Relaxed surfaces of LiS6Nb10C15Ta6Ti2 (P31m)

Miller indices refer to the conventional cell with roughly a = 5.5 Å, c = 19.8 Å. A slab's termination, or an adsorbate's site, needn't be the most stable one. Unless it was free, the lattice is the bulk crystal's, which may come from another functional.

A (2-1-12) slab (60 C, 4 Li, 40 Nb, 24 S, 24 Ta and 8 Ti atoms), relaxed in r2SCAN with the first 92 atoms held:
160
Lattice="9.49 0 0 0 20.5109 0 0 0 30.1511" pbc="T T F"
C 0 2.62 11.688
C 3.163 2.62 11.688
C 6.327 2.62 11.688
Nb 1.582 1.105 12.216
Nb 4.745 1.109 12.217
Nb 7.908 1.105 12.216
Nb 0 11.881 12.36
Ti 3.163 11.852 12.352
Ti 6.327 11.852 12.352
Ta 1.586 9.095 12.538
Ta 4.745 9.097 12.531
Ta 7.904 9.095 12.538
Nb 0 6.38 12.73
Nb 3.164 6.38 12.73
Nb 6.326 6.38 12.73
C 1.582 4.804 13.241
C 4.745 4.804 13.241
C 7.908 4.804 13.241
C 4.745 12.77 13.53
S 1.59 19.531 13.528
S 4.745 19.527 13.542
S 7.9 19.531 13.528
C 1.602 12.761 13.564
C 7.888 12.761 13.564
Ta 0 3.323 13.778
Ta 3.163 3.323 13.778
Ta 6.327 3.323 13.778
C 0 10.083 13.771
C 3.151 10.088 13.751
C 6.339 10.088 13.751
Li 0 17.607 13.947
C 1.582 7.423 13.967
C 4.745 7.428 13.968
C 7.908 7.423 13.967
C 1.582 1.888 14.328
C 4.745 1.888 14.328
C 7.908 1.888 14.328
S 1.582 15.6 14.338
S 4.745 15.6 14.338
S 7.908 15.6 14.338
Nb 0 13.745 14.781
Nb 3.156 13.749 14.768
Nb 6.334 13.749 14.768
Nb 0 0.377 14.857
Nb 3.163 0.373 14.856
Nb 6.327 0.373 14.856
Ti 1.582 11.12 14.992
Nb 4.745 11.15 15
Ti 7.908 11.12 14.992
Ta 0 8.365 15.17
Ta 3.159 8.363 15.178
Ta 6.331 8.363 15.178
Nb 1.581 5.648 15.37
Nb 4.745 5.648 15.37
Nb 7.909 5.648 15.37
C 0 4.072 15.881
C 3.163 4.072 15.881
C 6.327 4.072 15.881
C 0 12.038 16.17
C 3.143 12.029 16.204
C 6.347 12.029 16.204
S 0 18.795 16.182
S 3.155 18.799 16.168
S 6.335 18.799 16.168
Ta 1.582 2.592 16.418
Ta 4.745 2.592 16.418
Ta 7.908 2.592 16.418
C 1.594 9.356 16.391
C 4.745 9.351 16.411
C 7.896 9.356 16.391
C 0 6.696 16.608
C 3.163 6.691 16.607
C 6.327 6.691 16.607
Li 4.745 16.875 16.587
C 0 1.156 16.968
C 3.163 1.156 16.968
C 6.327 1.156 16.968
S 0 14.868 16.978
S 3.163 14.868 16.978
S 6.327 14.868 16.978
Nb 1.589 13.017 17.408
Nb 4.745 13.013 17.421
Nb 7.901 13.017 17.408
Nb 1.582 20.152 17.496
Nb 4.745 20.156 17.497
Nb 7.908 20.152 17.496
Nb 0 10.418 17.64
Ti 3.163 10.388 17.632
Ti 6.327 10.388 17.632
Ta 1.586 7.631 17.818
Ta 4.745 7.633 17.81
Ta 7.904 7.631 17.818
Nb 0 7.795 7.757
Nb 3.164 7.792 7.758
Nb 6.326 7.792 7.758
S 1.582 0.771 7.943
S 7.908 0.771 7.943
S 4.745 0.764 7.987
C 1.582 6.285 7.996
C 4.745 6.285 7.998
C 7.908 6.285 7.996
Li 0 19.656 8.48
Ta 0 4.913 8.687
Ta 3.164 4.903 8.689
Ta 6.326 4.903 8.689
C 1.58 8.977 8.72
C 4.745 8.979 8.72
C 7.909 8.977 8.72
C 1.584 3.439 9.038
C 4.745 3.443 9.042
C 7.906 3.439 9.038
Nb 0 1.932 9.42
Nb 3.175 1.906 9.418
Nb 6.315 1.906 9.418
Ta 0 9.819 10.01
Ta 3.165 9.82 10.018
Ta 6.325 9.82 10.018
Nb 1.582 7.144 10.134
Nb 4.745 7.143 10.135
Nb 7.908 7.144 10.134
C 3.164 5.55 10.629
C 6.326 5.55 10.629
C 0 5.551 10.628
S 0 20.321 10.807
S 3.149 20.318 10.791
S 6.34 20.318 10.791
C 1.598 10.917 11.109
C 4.745 10.897 11.135
C 7.892 10.917 11.109
Ta 1.581 4.013 11.2
Ta 4.745 4.013 11.199
Ta 7.909 4.013 11.2
C 0 8.22 11.311
C 3.164 8.211 11.313
C 6.326 8.211 11.313
Li 4.745 18.64 11.376
C 4.745 11.232 18.846
C 1.604 11.244 18.861
C 7.886 11.244 18.861
C 0 8.49 19.027
C 3.15 8.474 19.023
C 6.34 8.474 19.023
S 1.579 14.033 19.73
S 4.745 14.024 19.737
S 7.911 14.033 19.73
Ti 1.585 9.548 20.077
Ti 7.905 9.548 20.077
Nb 4.745 9.557 20.077
Nb 0 12.193 20.171
Nb 3.149 12.194 20.18
Nb 6.34 12.194 20.18
C 0 10.253 21.421
C 3.148 10.251 21.449
C 6.342 10.251 21.449
Nb 1.575 11.172 22.485
Nb 4.745 11.18 22.5
Nb 7.915 11.172 22.485
S 0 13.032 22.624
S 3.161 13.03 22.642
S 6.329 13.03 22.642
